Relaxed structures from a DFT study of interstitial H in a stack of monoclinic HfO2(001) between Ti3AlC(001) electrodes

They can include metastable forms and reference structures, such as a clean host or a free molecule. Learned potentials proposed many of the starting structures, and made any amorphous part.

A periodic cell (Al24C16HHf60O120Ti56, net moment 0.5 μB), relaxed in r2SCAN:
277
Lattice="11.465 0 0 0.1213 11.555 0 -0.1703 -0.0264 27.0617" pbc="T T T"
Al 5.284 0.029 0.014
Ti 5.643 3.122 0.004
Ti 2.619 6.077 0.044
Al 8.396 8.838 0.021
Al 11.023 0.032 0.051
Al 8.306 3.087 0.224
Al 5.466 5.794 0.213
Al 2.573 8.81 0.184
Ti 1.094 1.583 1.827
Ti 6.896 10.221 1.842
Ti 3.927 1.578 1.859
Ti 1.133 4.426 1.885
Ti 9.745 7.32 1.935
C 2.482 0.123 1.964
C 8.228 0.109 2.036
Ti 6.773 1.523 2.02
C 11.129 2.998 2.046
Ti 3.947 4.407 2.03
Ti 6.93 7.37 1.987
C 5.454 8.766 1.992
C 11.192 8.776 2.018
Ti 4.062 10.242 2.016
Ti 9.738 10.197 1.973
Ti 9.691 1.543 2.052
C 5.397 2.999 2.093
Ti 9.757 4.484 2.131
C 2.562 5.882 2.109
C 8.303 5.889 2.07
Ti 1.099 7.283 2.059
Ti 4.032 7.304 2.132
Ti 1.152 10.237 2.075
Ti 6.852 4.454 2.226
Ti 8.147 0.024 4.115
Al 5.361 0.105 4.119
Al 11.091 0.13 4.09
Ti 2.549 0.224 4.07
Al 2.53 2.993 4.13
Ti 11.247 3.039 4.142
Ti 11.102 8.706 4.111
Al 2.599 8.769 4.112
Al 8.321 8.775 4.128
Ti 5.559 8.851 4.104
Ti 5.305 2.906 4.177
Al 8.274 2.977 4.162
Ti 2.487 5.774 4.18
Al 5.432 5.891 4.177
Al 11.164 5.884 4.172
Ti 8.358 5.985 4.21
Ti 1.157 10.231 6.044
Ti 9.688 1.533 6.144
C 2.499 0.112 6.164
C 8.235 0.096 6.204
C 11.123 2.996 6.241
Ti 6.867 4.429 6.199
Ti 4.017 7.331 6.157
C 5.464 8.778 6.185
C 11.186 8.772 6.21
Ti 9.733 10.177 6.199
Ti 4.089 10.27 6.201
Ti 6.757 1.472 6.293
Ti 1.119 1.594 6.277
C 5.415 2.983 6.273
Ti 3.948 4.405 6.28
Ti 9.759 4.487 6.263
C 2.565 5.891 6.286
Ti 1.095 7.289 6.272
Ti 6.929 7.373 6.304
Ti 3.942 1.548 6.385
Ti 1.125 4.43 6.442
C 8.292 5.893 6.379
Ti 9.723 7.358 6.413
Ti 6.92 10.199 6.404
Al 2.602 8.874 8.024
Al 11.056 0.044 8.092
Al 8.302 2.937 8.076
Al 5.423 5.859 8.114
Ti 8.285 0.207 8.327
Al 2.607 3.062 8.289
Ti 5.377 3.19 8.35
Al 11.117 5.87 8.262
Ti 5.399 8.597 8.268
Ti 11.373 8.959 8.326
Ti 2.399 11.535 8.268
Al 5.309 0.064 8.351
Ti 11.118 2.761 8.375
Ti 2.675 6.149 8.43
Ti 8.316 5.54 8.543
Al 8.465 8.92 8.503
O 3.551 3.199 9.925
O 10.272 5.876 9.943
O 2.457 0.692 10.021
O 5.75 8.252 10.143
O 8.006 0.855 10.184
O 11.329 8.628 10.243
O 0.238 2.407 10.341
O 5.254 11.484 10.291
O 7.557 4.777 10.511
O 2.569 6.724 10.455
Hf 10.892 4.152 10.949
Hf 6.396 6.391 10.876
Hf 1.822 8.524 10.869
Hf 4.024 1.544 11.019
Hf 7.751 2.767 11.102
Hf 8.859 10.803 11.056
Hf 0.808 0.664 11.207
Hf 3.165 4.927 11.201
Hf 10.08 7.448 11.28
Hf 5.418 9.771 11.354
O 5.794 2.499 11.51
O 10.375 0.099 11.724
O 1.187 4.704 11.7
O 8.082 7.181 11.688
O 3.478 9.407 11.686
O 9.595 3.09 12.145
O 5.058 5.362 12.09
O 7.312 10.042 12.228
O 2.704 0.77 12.438
O 0.513 7.621 12.398
O 1.223 10.172 12.483
O 3.506 3.172 12.553
O 10.356 5.595 12.573
O 8.069 0.943 12.655
O 5.802 7.851 12.653
O 9.672 8.802 12.884
O 0.452 1.677 13.032
O 7.363 3.849 13.063
O 2.832 6.072 13.128
O 5.072 10.859 13.141
Hf 5.394 3.559 13.427
Hf 9.933 1.246 13.486
Hf 0.823 5.843 13.522
Hf 7.678 8.176 13.474
Hf 3.057 10.46 13.505
Hf 9.056 4.559 13.869
Hf 4.501 6.847 13.91
Hf 11.446 9.188 13.875
Hf 6.862 11.528 13.89
Hf 2.205 2.233 13.954
O 5.783 1.742 14.249
O 1.269 4.01 14.328
O 8.21 6.402 14.302
O 3.556 8.63 14.297
O 10.552 11.032 14.359
O 9.978 2.888 14.84
O 5.441 5.167 14.832
O 0.884 7.495 14.94
O 7.773 9.82 14.855
O 3.117 0.531 14.966
O 8.425 0.822 15.185
O 3.879 3.12 15.174
O 10.809 5.433 15.178
O 6.245 7.753 15.206
O 1.65 10.061 15.171
O 8.061 4.273 15.727
O 10.324 8.838 15.672
O 1.097 1.869 15.761
O 3.544 6.573 15.816
O 5.897 11.216 15.794
Hf 9.332 10.647 16.039
Hf 4.802 1.445 16.124
Hf 0.217 3.741 16.12
Hf 7.133 6.071 16.131
Hf 2.55 8.337 16.141
Hf 1.742 0.129 16.55
Hf 8.533 2.462 16.517
Hf 3.967 4.727 16.548
Hf 10.87 7.06 16.548
Hf 6.265 9.368 16.561
O 6.533 2.17 16.895
O 1.956 4.449 16.909
O 4.269 9.119 16.917
O 8.868 6.726 16.972
O 11.238 11.135 16.974
H 11.436 10.274 17.369
O 3.553 0.395 17.546
O 10.425 2.673 17.466
O 5.865 5.027 17.507
O 8.174 9.642 17.504
O 1.302 7.312 17.55
O 8.875 0.525 17.746
O 4.253 2.849 17.774
O 11.156 5.176 17.796
O 6.597 7.49 17.813
O 2.007 9.792 17.829
O 10.515 8.164 18.346
O 1.252 1.095 18.373
O 8.167 3.49 18.352
O 3.61 5.681 18.445
O 5.927 10.335 18.434
Hf 6.152 3.157 18.736
Hf 10.698 0.874 18.794
Hf 1.598 5.431 18.767
Hf 8.495 7.789 18.78
Hf 3.93 10.061 18.806
Hf 2.998 1.812 19.192
Hf 9.872 4.198 19.17
Hf 5.343 6.461 19.198
Hf 7.679 11.083 19.172
Hf 0.79 8.717 19.256
O 6.636 1.34 19.521
O 1.997 3.572 19.511
O 4.336 8.226 19.546
O 11.349 10.588 19.592
O 9.061 6.045 19.672
O 10.762 2.507 20.043
O 8.581 9.416 20.143
O 3.889 0.128 20.15
O 6.273 4.771 20.16
O 1.676 7.051 20.154
O 4.685 2.729 20.348
O 9.254 0.421 20.365
O 7.021 7.355 20.416
O 0.134 5.017 20.45
O 2.453 9.628 20.541
O 8.792 3.861 20.953
O 11.145 8.407 21.015
O 6.651 10.806 21.001
O 1.954 1.476 21.061
O 4.37 6.173 21.068
Hf 5.534 1.008 21.346
Hf 1.005 3.308 21.36
Hf 10.292 10.293 21.405
Hf 7.921 5.67 21.452
Hf 3.408 7.936 21.462
Hf 9.229 2.059 21.744
Hf 4.855 4.321 21.808
Hf 0.236 6.626 21.847
Hf 7.106 8.998 21.841
Hf 2.466 11.225 21.935
O 2.798 3.951 22.122
O 7.277 1.637 22.226
O 5.097 8.732 22.21
O 0.51 10.892 22.372
O 11.141 2.261 22.498
O 9.732 5.972 22.496
O 2.11 6.852 22.682
O 4.245 0.034 22.782
O 6.683 4.644 22.824
O 9.071 9.232 22.753
O 9.561 0.233 22.94
O 5.032 2.455 22.895
O 7.434 7.199 22.979
O 0.525 4.729 23.146
O 2.849 9.338 23.291
O 8.857 3.145 23.572
O 11.331 7.77 23.608
O 4.436 5.301 23.676
O 6.779 10.082 23.666
O 1.937 0.718 23.846
Hf 2.478 4.875 23.944
Hf -0.07 0.863 23.989
Hf 6.973 2.538 24.107
Hf 9.329 7.382 24.066
Hf 4.803 9.779 24.13
Hf 3.774 1.583 24.33
Hf 10.266 4.341 24.318
Hf 6.15 6.156 24.44
Hf 8.644 10.675 24.377
Hf 1.618 8.151 24.521
O 5.349 7.967 24.867
O 7.616 0.813 24.96
O 11.113 2.619 25.043
O 2.648 3.195 25.02
O 8.226 5.908 24.98
O 2.262 6.401 25.179
O 5.348 2.373 25.312
O 10.552 11.243 25.312
O 9.015 8.86 25.405
O 4.293 11.452 25.416
Ti 5.191 8.492 26.906
Ti 2.541 11.428 26.932
Ti 7.929 0.368 26.995
Al 2.425 3.033 26.954
Ti 10.886 3.028 26.961
Ti 8.023 5.67 26.971
Al 10.916 5.825 26.968
Ti 11.068 8.721 26.985

A periodic cell (Al24C16HHf60O120Ti56, net moment 0.3 μB), relaxed in r2SCAN:
277
Lattice="11.465 0 0 0.1213 11.555 0 -0.1703 -0.0264 27.0617" pbc="T T T"
Al 5.272 0.039 0.008
Al 11.008 0.035 0.049
Ti 5.623 3.115 -0.001
Ti 2.601 6.068 0.04
Al 8.382 8.839 0.011
Al 8.29 3.096 0.227
Al 5.442 5.79 0.213
Al 2.544 8.811 0.171
Ti 1.08 1.584 1.827
Ti 6.876 10.223 1.83
Ti 3.914 1.574 1.857
Ti 1.114 4.427 1.88
Ti 9.726 7.315 1.929
C 2.466 0.121 1.958
C 8.21 0.108 2.029
Ti 6.759 1.526 2.014
C 11.113 2.998 2.046
Ti 3.928 4.405 2.033
Ti 1.077 7.281 2.043
Ti 6.91 7.367 1.985
C 5.435 8.766 1.993
C 11.173 8.772 2.007
Ti 4.044 10.24 2.008
Ti 9.719 10.196 1.975
Ti 9.676 1.541 2.051
C 5.38 2.999 2.094
Ti 9.74 4.482 2.13
C 2.543 5.881 2.106
C 8.284 5.886 2.078
Ti 4.012 7.304 2.128
Ti 1.132 10.236 2.067
Ti 6.831 4.454 2.232
Ti 8.126 0.027 4.109
Al 5.343 0.106 4.116
Al 11.077 0.129 4.083
Ti 2.536 0.218 4.066
Al 2.515 2.99 4.13
Ti 11.23 3.041 4.142
Ti 11.089 8.697 4.103
Al 2.58 8.765 4.106
Al 8.3 8.77 4.12
Ti 5.535 8.852 4.101
Ti 5.292 2.906 4.182
Al 8.257 2.975 4.163
Ti 2.467 5.774 4.179
Al 5.412 5.89 4.18
Al 11.148 5.881 4.171
Ti 8.341 5.976 4.214
Ti 1.143 10.226 6.033
Ti 9.675 1.527 6.139
C 2.482 0.109 6.163
C 8.216 0.098 6.2
C 11.109 2.991 6.241
Ti 6.849 4.425 6.207
Ti 3.996 7.333 6.16
C 5.444 8.775 6.183
C 11.168 8.77 6.203
Ti 9.716 10.177 6.169
Ti 4.071 10.268 6.203
Ti 6.742 1.473 6.301
Ti 1.108 1.593 6.273
C 5.398 2.981 6.284
Ti 3.931 4.405 6.282
Ti 9.739 4.476 6.267
C 2.548 5.889 6.284
Ti 1.078 7.288 6.277
Ti 6.907 7.365 6.298
Ti 3.929 1.543 6.388
Ti 1.11 4.427 6.449
C 8.274 5.889 6.387
Ti 9.71 7.346 6.402
Ti 6.893 10.204 6.382
Al 2.573 8.881 8.024
Al 11.05 0.033 8.065
Al 8.289 2.911 8.079
Al 5.409 5.861 8.124
Ti 2.274 -0.007 8.272
Ti 8.298 0.16 8.322
Al 2.591 3.052 8.298
Al 11.103 5.864 8.255
Ti 5.385 8.604 8.269
Ti 11.319 8.956 8.321
Al 5.302 0.06 8.356
Ti 11.108 2.751 8.375
Ti 5.348 3.193 8.366
Ti 2.653 6.155 8.428
Al 8.415 8.923 8.415
Ti 8.293 5.508 8.555
O 3.56 3.208 9.917
O 10.281 5.847 9.929
O 2.45 0.718 10.02
O 5.741 8.269 10.141
O 8.037 0.853 10.17
O 11.293 8.566 10.22
O 0.236 2.392 10.319
O 5.239 11.478 10.281
O 2.545 6.727 10.44
O 7.578 4.81 10.517
Hf 6.411 6.426 10.902
Hf 1.801 8.535 10.87
Hf 4.029 1.557 11.035
Hf 10.924 4.132 10.958
Hf 7.76 2.797 11.112
Hf 3.187 4.949 11.222
Hf 8.855 10.859 11.169
Hf 0.834 0.662 11.265
Hf 10.119 7.372 11.328
Hf 5.4 9.777 11.381
O 5.811 2.503 11.467
O 10.383 0.169 11.725
O 1.208 4.697 11.699
O 8.111 7.244 11.658
O 3.468 9.387 11.692
O 9.607 3.105 12.147
O 5.084 5.367 12.064
O 7.288 10.069 12.239
O 2.707 0.796 12.441
O 0.506 7.633 12.395
O 1.215 10.205 12.415
O 3.533 3.188 12.549
O 8.09 0.927 12.65
O 10.38 5.608 12.563
O 5.832 7.868 12.667
O 9.673 8.96 12.677
O 0.465 1.71 13.04
O 7.378 3.851 13.051
O 2.858 6.094 13.11
O 5.056 10.89 13.137
Hf 9.945 1.277 13.523
Hf 5.402 3.593 13.452
Hf 7.704 8.227 13.503
Hf 3.043 10.482 13.527
Hf 0.848 5.853 13.553
Hf 6.727 -0.008 13.927
Hf 9.066 4.582 13.892
Hf 11.424 9.213 13.852
Hf 2.222 2.258 13.992
Hf 4.488 6.909 13.966
O 5.788 1.774 14.247
O 1.3 4.044 14.338
O 8.213 6.419 14.263
O 3.543 8.674 14.322
O 10.564 11.041 14.314
O 9.988 2.916 14.843
O 5.437 5.195 14.823
O 7.729 9.86 14.842
O 0.914 7.507 14.889
O 3.096 0.545 14.971
O 1.609 10.113 15.1
O 8.464 0.822 15.191
O 3.885 3.147 15.173
O 10.836 5.475 15.17
O 6.264 7.766 15.203
O 10.102 8.753 15.425
O 8.059 4.286 15.713
O 1.121 1.93 15.77
O 3.52 6.6 15.825
O 5.875 11.247 15.795
Hf 4.762 1.456 16.142
Hf 0.217 3.79 16.144
Hf 7.155 6.094 16.137
Hf 9.449 10.662 16.079
Hf 2.428 8.391 16.188
Hf 8.526 2.461 16.526
Hf 1.621 0.132 16.575
Hf 3.958 4.764 16.558
Hf 10.931 7.196 16.553
Hf 6.267 9.392 16.552
H 0.472 8.846 16.747
O 6.52 2.184 16.887
O 1.971 4.435 16.931
O 4.275 9.126 16.905
O 11.189 11.318 16.92
O 8.872 6.753 16.955
O 10.409 2.711 17.468
O 5.88 5.043 17.501
O 8.211 9.646 17.501
O 3.533 0.422 17.55
O 1.442 7.162 17.617
O 8.804 0.569 17.766
O 4.255 2.861 17.778
O 11.163 5.176 17.804
O 6.587 7.502 17.809
O 2.101 9.845 17.872
O 8.157 3.504 18.349
O 1.247 1.111 18.401
O 10.493 8.048 18.416
O 5.953 10.357 18.413
O 3.638 5.632 18.484
Hf 10.7 0.827 18.72
Hf 6.152 3.164 18.725
Hf 1.602 5.437 18.786
Hf 8.483 7.772 18.769
Hf 3.961 10.071 18.792
Hf 9.885 4.182 19.149
Hf 0.775 8.749 19.13
Hf 3.006 1.811 19.178
Hf 5.346 6.464 19.191
Hf 7.695 11.087 19.158
O 6.635 1.347 19.527
O 1.998 3.549 19.524
O 4.348 8.226 19.547
O 11.34 10.57 19.576
O 9.032 6.017 19.674
O 10.76 2.491 20.041
O 8.576 9.406 20.147
O 3.9 0.14 20.158
O 6.277 4.773 20.171
O 1.672 7.083 20.168
O 4.689 2.739 20.349
O 9.257 0.4 20.357
O 7.016 7.351 20.419
O 0.135 5.022 20.457
O 2.464 9.641 20.542
O 8.788 3.842 20.957
O 11.159 8.418 20.997
O 6.644 10.802 21.001
O 1.957 1.467 21.085
O 4.371 6.176 21.08
Hf 5.534 1.008 21.324
Hf 1.005 3.293 21.335
Hf 7.92 5.647 21.431
Hf 3.39 7.938 21.429
Hf 10.301 10.269 21.373
Hf 9.24 2.037 21.703
Hf 4.855 4.322 21.792
Hf 0.238 6.648 21.807
Hf 7.102 8.995 21.812
Hf 2.474 11.216 21.91
O 2.805 3.942 22.119
O 7.282 1.629 22.226
O 5.087 8.745 22.208
O 0.512 10.902 22.364
O 11.12 2.29 22.523
O 9.73 5.958 22.51
O 2.103 6.854 22.689
O 4.243 0.029 22.786
O 6.681 4.628 22.845
O 9.063 9.215 22.754
O 9.56 0.218 22.933
O 5.032 2.448 22.893
O 7.417 7.194 22.969
O 0.547 4.72 23.133
O 2.839 9.333 23.3
O 8.856 3.134 23.579
O 11.319 7.767 23.608
O 4.433 5.307 23.677
O 6.783 10.076 23.673
O 1.938 0.702 23.884
Hf 2.485 4.873 23.922
Hf -0.068 0.831 23.951
Hf 9.302 7.381 24.034
Hf 6.97 2.536 24.069
Hf 4.803 9.786 24.094
Hf 3.774 1.579 24.318
Hf 10.327 4.263 24.264
Hf 6.132 6.182 24.421
Hf 8.649 10.669 24.362
Hf 1.611 8.13 24.488
O 5.329 7.986 24.88
O 7.625 0.81 24.965
O 2.657 3.204 25.028
O 8.155 5.998 25.03
O 11.144 2.58 25.064
O 2.248 6.389 25.186
O 5.356 2.365 25.31
O 10.572 11.236 25.313
O 9.05 8.857 25.413
O 4.302 11.447 25.414
Al 2.41 3.031 26.947
Al 10.891 5.811 26.943
Ti 5.174 8.486 26.913
Ti 2.53 11.434 26.926
Ti 7.918 0.37 26.985
Ti 10.875 3.017 26.961
Ti 7.986 5.687 26.982
Ti 11.029 8.722 26.971

A periodic cell (Al24C16Hf60O120Ti56), relaxed in HSE06:
276
Lattice="11.465 0 0 0.1213 11.555 0 -0.1703 -0.0264 27.0617" pbc="T T T"
Al 5.237 0.032 0.037
Ti 5.594 3.117 0.021
Ti 11.226 8.718 0
Al 8.374 8.85 0.038
Al 10.975 0.009 0.054
Ti 2.564 6.067 0.065
Al 5.426 5.791 0.227
Al 2.508 8.805 0.205
Al 8.264 3.108 0.25
Ti 1.042 1.58 1.827
Ti 6.848 10.226 1.846
Ti 3.886 1.577 1.86
Ti 1.09 4.42 1.891
C 2.435 0.131 1.986
C 8.181 0.101 2.033
Ti 6.745 1.539 2.02
Ti 3.896 4.406 2.024
Ti 9.699 7.316 1.962
Ti 6.87 7.37 1.978
C 5.402 8.78 2.015
Ti 4.012 10.246 2.026
Ti 9.698 10.205 1.994
Ti 9.649 1.532 2.066
C 5.351 3.003 2.1
C 11.081 2.997 2.066
Ti 9.712 4.483 2.135
C 2.515 5.881 2.116
C 8.257 5.892 2.087
Ti 1.056 7.282 2.075
Ti 3.987 7.299 2.126
C 11.142 8.774 2.057
Ti 1.115 10.233 2.09
Ti 6.799 4.464 2.234
Ti 8.1 0.03 4.096
Al 5.314 0.114 4.11
Al 11.052 0.13 4.091
Ti 2.508 0.229 4.073
Al 2.485 2.992 4.13
Ti 11.049 8.701 4.128
Al 2.549 8.761 4.113
Al 8.268 8.773 4.12
Ti 5.513 8.862 4.1
Ti 5.25 2.912 4.172
Al 8.229 2.978 4.156
Ti 11.215 3.037 4.15
Ti 2.432 5.759 4.172
Al 5.373 5.898 4.17
Al 11.117 5.882 4.175
Ti 8.317 5.988 4.209
Ti 1.11 10.225 6.038
Ti 9.655 1.521 6.129
C 2.446 0.118 6.157
C 8.188 0.1 6.167
C 11.071 3.004 6.234
Ti 6.807 4.433 6.17
Ti 3.959 7.34 6.151
C 5.405 8.781 6.162
C 11.134 8.763 6.218
Ti 9.685 10.178 6.165
Ti 4.04 10.276 6.185
Ti 6.714 1.477 6.265
Ti 1.067 1.599 6.285
C 5.368 2.98 6.262
Ti 3.9 4.408 6.276
Ti 9.7 4.483 6.26
C 2.518 5.88 6.255
Ti 1.053 7.285 6.281
Ti 6.871 7.38 6.278
Ti 6.851 10.217 6.344
Ti 3.901 1.547 6.381
C 8.231 5.898 6.358
Ti 9.679 7.339 6.426
Ti 1.073 4.432 6.457
Al 8.24 2.902 8.02
Al 2.539 8.885 7.998
Al 11.024 0.02 8.061
Al 5.38 5.872 8.094
Ti 5.35 8.621 8.229
Al 5.288 0.066 8.321
Ti 8.273 0.166 8.257
Al 2.561 3.047 8.27
Ti 5.276 3.223 8.334
Al 11.07 5.859 8.257
Ti 11.298 8.95 8.33
Ti 2.376 11.545 8.257
Ti 11.089 2.724 8.351
Ti 2.625 6.189 8.372
Al 8.379 8.95 8.379
Ti 8.224 5.472 8.502
O 3.599 3.216 9.885
O 2.468 0.734 9.991
O 10.396 5.852 9.981
O 8.064 0.989 10.114
O 5.703 8.264 10.101
O 0.239 2.357 10.313
O 11.279 8.593 10.257
O 5.274 11.48 10.29
O 2.546 6.703 10.41
O 7.599 4.842 10.503
Hf 1.82 8.527 10.848
Hf 6.429 6.453 10.855
Hf 4.056 1.553 10.996
Hf 10.974 4.107 10.951
Hf 7.772 2.88 11.085
Hf 8.816 10.986 11.074
Hf 0.849 0.626 11.216
Hf 3.229 4.95 11.19
Hf 10.165 7.348 11.358
Hf 5.443 9.767 11.361
O 5.832 2.513 11.484
O 8.141 7.263 11.615
O 10.4 0.094 11.726
O 1.261 4.669 11.699
O 3.499 9.388 11.67
O 9.624 3.103 12.141
O 5.112 5.382 12.069
O 7.365 10.05 12.225
O 2.745 0.764 12.415
O 0.583 7.605 12.397
O 3.559 3.167 12.533
O 1.257 10.167 12.473
O 8.118 0.903 12.64
O 10.431 5.575 12.586
O 5.864 7.857 12.628
O 9.73 8.721 12.925
O 0.489 1.66 13.024
O 7.401 3.852 13.04
O 2.896 6.065 13.099
O 5.113 10.836 13.143
Hf 5.433 3.544 13.427
Hf 9.979 1.23 13.51
Hf 0.9 5.828 13.537
Hf 7.74 8.193 13.485
Hf 3.092 10.456 13.51
Hf 9.1 4.547 13.885
Hf 4.557 6.855 13.909
Hf 0.027 9.174 13.896
Hf 6.905 11.506 13.933
Hf 2.245 2.225 13.96
O 5.822 1.732 14.248
O 1.315 4.007 14.332
O 8.237 6.387 14.27
O 3.6 8.628 14.291
O 10.591 11.003 14.335
O 10.011 2.876 14.84
O 5.468 5.157 14.818
O 0.926 7.467 14.936
O 7.803 9.805 14.867
O 3.111 0.515 14.957
O 8.491 0.798 15.191
O 3.915 3.108 15.164
O 10.842 5.416 15.179
O 6.286 7.736 15.195
O 1.681 10.03 15.163
O 8.083 4.257 15.708
O 10.379 8.824 15.678
O 1.158 1.902 15.758
O 3.577 6.565 15.789
O 5.914 11.209 15.789
Hf 4.797 1.422 16.129
Hf 0.25 3.732 16.131
Hf 7.165 6.057 16.124
Hf 2.596 8.337 16.145
Hf 9.5 10.659 16.122
Hf 8.546 2.44 16.53
Hf 3.989 4.725 16.547
Hf 1.65 0.102 16.582
Hf 10.898 7.048 16.553
Hf 6.33 9.366 16.561
O 6.539 2.162 16.899
O 1.984 4.463 16.914
O 4.325 9.098 16.916
O 8.89 6.713 16.967
O 11.232 11.318 16.955
O 3.548 0.4 17.548
O 10.427 2.71 17.473
O 5.885 5.034 17.501
O 1.323 7.325 17.537
O 8.226 9.646 17.521
O 8.843 0.556 17.78
O 4.275 2.853 17.774
O 11.193 5.176 17.808
O 6.634 7.489 17.809
O 2.073 9.783 17.831
O 8.177 3.498 18.348
O 1.279 1.115 18.398
O 3.636 5.701 18.427
O 10.526 8.115 18.358
O 5.962 10.351 18.413
Hf 10.73 0.831 18.747
Hf 6.175 3.157 18.735
Hf 1.626 5.45 18.767
Hf 8.521 7.784 18.785
Hf 3.966 10.076 18.787
Hf 3.021 1.821 19.188
Hf 9.895 4.182 19.168
Hf 5.365 6.475 19.199
Hf 0.784 8.76 19.207
Hf 7.7 11.09 19.184
O 6.654 1.349 19.547
O 2.025 3.59 19.521
O 4.372 8.242 19.559
O 11.367 10.589 19.622
O 9.074 6.033 19.686
O 10.776 2.499 20.048
O 1.677 7.083 20.14
O 3.906 0.142 20.154
O 6.283 4.78 20.164
O 8.587 9.412 20.166
O 9.27 0.406 20.378
O 4.71 2.736 20.358
O 7.041 7.352 20.423
O 0.157 5.022 20.457
O 2.481 9.64 20.543
O 8.805 3.852 20.957
O 11.153 8.413 21.007
O 6.65 10.805 21.006
O 1.97 1.485 21.066
O 4.37 6.174 21.055
Hf 5.551 1.015 21.352
Hf 1.019 3.306 21.351
Hf 7.939 5.66 21.45
Hf 3.413 7.942 21.443
Hf 10.3 10.284 21.408
Hf 9.238 2.045 21.735
Hf 4.867 4.33 21.81
Hf 0.239 6.637 21.827
Hf 7.107 9.007 21.853
Hf 2.484 11.236 21.921
O 2.815 3.95 22.137
O 5.098 8.731 22.237
O 7.288 1.642 22.255
O 0.522 10.908 22.37
O 11.13 2.307 22.533
O 9.746 5.969 22.537
O 2.108 6.857 22.677
O 4.251 0.039 22.79
O 6.69 4.661 22.833
O 9.073 9.236 22.784
O 5.046 2.461 22.915
O 9.571 0.233 22.959
O 7.447 7.203 22.975
O 0.557 4.734 23.152
O 2.85 9.334 23.309
O 8.862 3.143 23.591
O 11.334 7.783 23.595
O 4.448 5.333 23.67
O 6.786 10.089 23.682
O 1.949 0.733 23.83
Hf 2.501 4.892 23.942
Hf -0.056 0.829 23.963
Hf 6.979 2.543 24.129
Hf 9.323 7.414 24.057
Hf 4.8 9.785 24.132
Hf 3.774 1.591 24.339
Hf 10.338 4.235 24.31
Hf 6.155 6.194 24.445
Hf 8.655 10.683 24.425
Hf 1.602 8.138 24.507
O 5.368 8.004 24.916
O 7.627 0.815 24.995
O 2.655 3.212 25.027
O 8.182 6.017 25.046
O 11.142 2.566 25.084
O 2.285 6.416 25.2
O 5.351 2.362 25.335
O 10.632 11.186 25.299
O 8.987 8.849 25.421
O 4.272 11.452 25.422
Ti 7.874 0.406 27.036
Al 2.386 3.033 26.965
Ti 10.846 3.018 26.985
Ti 7.969 5.692 27
Al 10.877 5.824 26.968
Ti 5.159 8.468 26.961
Ti 2.516 11.42 26.968
